Relaxed crystal structures

Ba3Sn3N4 (I4mm), relaxed in r2SCAN:
{"group": "I4mm", "cell": {"a": 5.347, "c": 17.86}, "sites": [["Ba", "2a", 0, 0, 0], ["Ba", "2a", 0, 0, 0.2214], ["Ba", "2a", 0, 0, 0.5604], ["Sn", "2a", 0, 0, 0.7811], ["Sn", "4b", 0, 0.5, 0.3719], ["N", "8d", 0.3872, 0, 0.1078]]}

Ba3Sn3N4 (C2/m), relaxed in r2SCAN:
{"group": "C2/m", "cell": {"a": 10.396, "b": 6.306, "c": 14.546, "beta": 88.26}, "sites": [["Ba", "2b", 0, 0.5, 0], ["Ba", "2d", 0, 0.5, 0.5], ["Ba", "4i", 0.1587, 0, 0.149], ["Ba", "4i", 0.8448, 0, 0.3433], ["Sn", "4i", 0.827, 0, 0.0742], ["Sn", "4i", 0.5303, 0, 0.2515], ["Sn", "4i", 0.1576, 0, 0.4066], ["N", "2a", 0, 0, 0], ["N", "2c", 0, 0, 0.5], ["N", "4e", 0.25, 0.25, 0], ["N", "8j", 0.5952, 0.2443, 0.3273]]}

Ba3Sn3N4 (P-1), relaxed in r2SCAN:
{"group": "P-1", "cell": {"a": 4.536, "b": 4.454, "c": 29.375, "alpha": 88.31, "beta": 90.09, "gamma": 120.5}, "sites": [["Sn", "2i", 0.3287, 0.6594, 0.0207], ["Ba", "2i", -0.0271, -0.03, 0.1012], ["N", "2i", 0.5282, 0.3876, 0.1686], ["N", "2i", 0.6694, 0.2579, 0.1477], ["Ba", "2i", 0.2365, 0.6779, 0.2159], ["N", "2i", 0.091, 0.0979, 0.2833], ["N", "2i", 0.8196, 0.9672, 0.2624], ["Ba", "2i", 0.6818, 0.3872, 0.3284], ["Sn", "2i", 0.3472, 0.696, 0.4126], ["Sn", "2i", 0.0068, 0.0134, 0.4516]]}

Ba3Sn3N4 (P4/nmm), relaxed in r2SCAN:
{"group": "P4/nmm", "origin": 2, "cell": {"a": 4.18, "c": 25.576}, "sites": [["Sn", "2a", 0.75, 0.25, 0], ["Ba", "2c", 0.25, 0.25, 0.1191], ["N", "2c", 0.25, 0.25, 0.2238], ["Ba", "2c", 0.75, 0.75, 0.2331], ["Sn", "2c", 0.25, 0.25, 0.3045], ["N", "4f", 0.75, 0.25, 0.3349], ["Sn", "2c", 0.75, 0.75, 0.3686], ["N", "2c", 0.75, 0.75, 0.4476], ["Ba", "2c", 0.25, 0.25, 0.4502]]}

Ba3Sn3N4 (C2), relaxed in r2SCAN:
{"group": "C2", "cell": {"a": 7.689, "b": 4.558, "c": 58.27, "beta": 91.84}, "sites": [["Ba", "2a", 0, 0.0244, 0], ["Ba", "4c", 0.6388, 0.1048, 0.0574], ["Ba", "4c", 0.2844, 0.0195, 0.1146], ["Ba", "4c", 0.9293, 0.1035, 0.1716], ["Ba", "4c", 0.5753, 0.0136, 0.2284], ["Ba", "4c", 0.6087, 0.0007, 0.3299], ["Ba", "2b", 0, 0, 0.5], ["N", "4c", 0.2845, 0.1644, 0.0342], ["N", "4c", 0.3488, 0.9606, 0.0236], ["N", "4c", 0.9296, 0.9599, 0.0913], ["N", "4c", 0.9937, 0.1646, 0.0807], ["N", "4c", 0.5748, 0.1637, 0.1485], ["N", "4c", 0.6393, 0.959, 0.138], ["N", "4c", 0.2198, 0.9617, 0.206], ["N", "4c", 0.285, 0.1678, 0.1955], ["Sn", "4c", 0.9203, 0.002, 0.2699], ["Sn", "4c", 0.2612, 0.001, 0.2907], ["Sn", "4c", 0.9566, 0.0002, 0.3717], ["Sn", "4c", 0.2977, 0.0002, 0.3909], ["Sn", "4c", 0.3112, 0, 0.4398], ["Sn", "4c", 0.6522, 0, 0.4591]]}

Ba3Sn3N4 (P21/c), relaxed in r2SCAN:
{"group": "P2_1/c", "cell": {"a": 29.368, "b": 4.519, "c": 7.763, "beta": 92.78}, "sites": [["Sn", "4e", 0.0206, -0.0329, 0.6699], ["Ba", "4e", 0.101, 0.0398, 0.0137], ["N", "4e", 0.1688, 0.1119, 0.3101], ["N", "4e", 0.148, 0.9061, 0.3759], ["Ba", "4e", 0.2155, 0.9575, 0.6615], ["N", "4e", 0.2836, 0.9117, 0.9457], ["N", "4e", 0.2627, 0.1163, 0.0118], ["Ba", "4e", 0.3302, 0.0331, 0.3074], ["Sn", "4e", 0.4129, -0.0151, 0.6514], ["Sn", "4e", 0.4516, 0.012, -0.0076]]}

BaSn3 (R-3m), no spin, relaxed in r2SCAN:
{"group": "R-3m", "cell": {"a": 4.677, "c": 45.612}, "sites": [["Ba", "6c", 0, 0, 0.0618], ["Sn", "6c", 0, 0, 0.346], ["Sn", "6c", 0, 0, 0.7789], ["Sn", "6c", 0, 0, 0.4688]]}

Ba3Sn3N4 (P1), relaxed in r2SCAN:
{"group": "P1", "cell": {"a": 4.469, "b": 4.568, "c": 58.031, "alpha": 90.12, "beta": 91.52, "gamma": 59.38}, "sites": [["Ba", "1a", 0, 0.024, 0], ["Ba", "1a", 0.2888, 0.4636, 0.0576], ["Ba", "1a", 0.5824, 0.729, 0.1146], ["Ba", "1a", 0.8711, 0.1675, 0.1722], ["Ba", "1a", 0.1603, 0.4349, 0.2288], ["Ba", "1a", 0.2249, 0.3897, 0.3307], ["Ba", "1a", 0.2943, 0.3559, 0.4323], ["Ba", "1a", 0.7731, 0.6226, 0.6696], ["Ba", "1a", 0.8367, 0.6039, 0.7713], ["Ba", "1a", 0.1287, 0.0483, 0.8287], ["Ba", "1a", 0.417, 0.3202, 0.8854], ["Ba", "1a", 0.706, 0.7593, 0.943], ["Sn", "1a", 0.85, 0.0779, 0.2706], ["Sn", "1a", 0.5313, 0.7364, 0.2914], ["Sn", "1a", 0.9192, 0.0427, 0.3717], ["Sn", "1a", 0.6007, 0.702, 0.3924], ["Sn", "1a", 0.9891, 0.0091, 0.4735], ["Sn", "1a", 0.6712, 0.6681, 0.4931], ["Sn", "1a", 0.6929, 0.6595, 0.5421], ["Sn", "1a", 0.3754, 0.3183, 0.5594], ["Sn", "1a", 0.3958, 0.31, 0.6084], ["Sn", "1a", 0.0781, 0.969, 0.6279], ["Sn", "1a", 0.4669, 0.2764, 0.7091], ["Sn", "1a", 0.1481, 0.9369, 0.7299], ["N", "1a", 0.7078, 0.6094, 0.0235], ["N", "1a", 0.581, 0.8782, 0.0341], ["N", "1a", 1.0007, 0.166, 0.0808], ["N", "1a", 0.8706, 0.0265, 0.0913], ["N", "1a", 0.2902, 0.3144, 0.1381], ["N", "1a", 0.1634, 0.5829, 0.1487], ["N", "1a", 0.5816, 0.8755, 0.1958], ["N", "1a", 0.4505, 0.7352, 0.2063], ["N", "1a", 0.5474, 0.1984, 0.7939], ["N", "1a", 0.4173, 0.4697, 0.8044], ["N", "1a", 0.8378, 0.7534, 0.8516], ["N", "1a", 0.7064, 0.6149, 0.8621], ["N", "1a", 0.1251, 0.905, 0.9089], ["N", "1a", -0.0017, 0.1738, 0.9195], ["N", "1a", 0.4181, 0.4615, 0.9663], ["N", "1a", 0.2881, 0.3218, 0.9767]]}

Sr3Sn3N4 (C2), no spin, relaxed in r2SCAN:
{"group": "C2", "cell": {"a": 10.154, "b": 6.071, "c": 14.154, "beta": 93.25}, "sites": [["Sr", "2a", 0, 0, 0], ["Sr", "2b", 0, 0.0087, 0.5], ["Sr", "4c", 0.1437, 0.5031, 0.3468], ["Sr", "4c", 0.1574, 0.5107, 0.8611], ["Sn", "4c", 0.046, 0.9993, 0.751], ["Sn", "4c", 0.1626, 0.4957, 0.5997], ["Sn", "4c", 0.174, 0.4981, 0.0779], ["N", "2a", 0, 0.5874, 0], ["N", "2b", 0, 0.4522, 0.5], ["N", "4c", 0.0706, 0.316, 0.7079], ["N", "4c", 0.1241, 0.8214, 0.6432], ["N", "4c", 0.2083, 0.2237, 0.9906]]}

Ba3Sn3N4 (P21), relaxed in r2SCAN:
{"group": "P2_1", "cell": {"a": 8.175, "b": 4.587, "c": 28.235, "beta": 96.02}, "sites": [["Ba", "2a", 0.0942, 0, 0.4283], ["Ba", "2a", 0.1656, 0.9246, 0.6906], ["Ba", "2a", 0.218, 0.899, 0.8985], ["Ba", "2a", 0.2809, 0.9054, 0.1024], ["Ba", "2a", 0.3511, 0.89, 0.3048], ["Ba", "2a", 0.3891, 0.4024, 0.5511], ["Sn", "2a", 0.0168, 0.41, 0.7755], ["Sn", "2a", 0.0768, 0.3999, 0.9794], ["Sn", "2a", 0.1377, 0.408, 0.1827], ["Sn", "2a", 0.3597, 0.3969, 0.8193], ["Sn", "2a", 0.423, 0.4043, 0.0208], ["Sn", "2a", 0.487, 0.3955, 0.2219], ["N", "2a", 0.09, 0.0532, 0.5375], ["N", "2a", 0.1525, 0.5513, 0.3669], ["N", "2a", 0.1857, 0.8624, 0.539], ["N", "2a", 0.1944, 0.44, 0.6304], ["N", "2a", 0.2127, 0.3477, 0.349], ["N", "2a", 0.3137, 0.5575, 0.4491], ["N", "2a", 0.3333, 0.4059, 0.6514], ["N", "2a", 0.3996, 0.3484, 0.4476]]}
